Relaxed crystal structures

Fe2CrGe (Fm-3m), relaxed in r2SCAN:
{"group": "Fm-3m", "cell": {"a": 5.774}, "sites": [["Fe", "8c", 0.25, 0.25, 0.25], ["Cr", "4a", 0, 0, 0], ["Ge", "4b", 0.5, 0.5, 0.5]]}
